Relaxed crystal structures

Hf2GaC (P63/mmc), relaxed in r2SCAN:
{"group": "P6_3/mmc", "cell": {"a": 3.279, "c": 13.929}, "sites": [["Hf", "4f", "1/3", "2/3", 0.5894], ["Ga", "2c", "1/3", "2/3", 0.25], ["C", "2a", 0, 0, 0]]}

Hf3NiC (Cmcm), relaxed in r2SCAN:
{"group": "Cmcm", "cell": {"a": 3.282, "b": 11.133, "c": 8.771}, "sites": [["Hf", "4c", 0, 0.0667, 0.25], ["Hf", "8f", 0, 0.3687, 0.0648], ["Ni", "4c", 0, 0.7497, 0.25], ["C", "4a", 0, 0, 0]]}

Hf3AlC (Cmcm), relaxed in r2SCAN:
{"group": "Cmcm", "cell": {"a": 3.349, "b": 11.468, "c": 9.006}, "sites": [["Hf", "4c", 0, 0.0415, 0.25], ["Hf", "8f", 0, 0.3712, 0.0404], ["Al", "4c", 0, 0.7494, 0.25], ["C", "4a", 0, 0, 0]]}

Hf4GaC2 (Cmcm), relaxed in r2SCAN:
{"group": "Cmcm", "cell": {"a": 3.371, "b": 11.184, "c": 11.676}, "sites": [["Hf", "4a", 0, 0, 0], ["Hf", "4c", 0, 0.4223, 0.25], ["Hf", "8f", 0, 0.2616, 0.6074], ["Ga", "4c", 0, 0.1097, 0.25], ["C", "8f", 0, 0.3642, 0.0597]]}

Hf4GaC2 (P63/mmc), relaxed in r2SCAN:
{"group": "P6_3/mmc", "cell": {"a": 3.278, "c": 24.449}, "sites": [["Hf", "4f", "1/3", "2/3", 0.056], ["Hf", "4e", 0, 0, 0.158], ["Ga", "2c", "1/3", "2/3", 0.25], ["C", "4f", "2/3", "1/3", 0.108]]}

Hf3Rh2C2 (I4/mmm), relaxed in r2SCAN:
{"group": "I4/mmm", "cell": {"a": 3.255, "c": 18.705}, "sites": [["Hf", "2a", 0, 0, 0], ["Hf", "4e", 0, 0, 0.1897], ["Rh", "4e", 0, 0, 0.4208], ["C", "4e", 0, 0, 0.3085]]}

Hf3Rh2C2 (P-3m1), relaxed in r2SCAN:
{"group": "P-3m1", "cell": {"a": 3.209, "c": 11.38}, "sites": [["Hf", "1a", 0, 0, 0], ["C", "2d", "1/3", "2/3", 0.1203], ["Hf", "2d", "2/3", "1/3", 0.2353], ["Rh", "2d", "1/3", "2/3", 0.4106]]}

Hf3RhC2 (P63/mmc), relaxed in r2SCAN:
{"group": "P6_3/mmc", "cell": {"a": 3.268, "c": 18.587}, "sites": [["Hf", "2a", 0, 0, 0], ["C", "4f", "1/3", "2/3", 0.0741], ["Hf", "4f", "2/3", "1/3", 0.1399], ["Rh", "2c", "1/3", "2/3", 0.25]]}
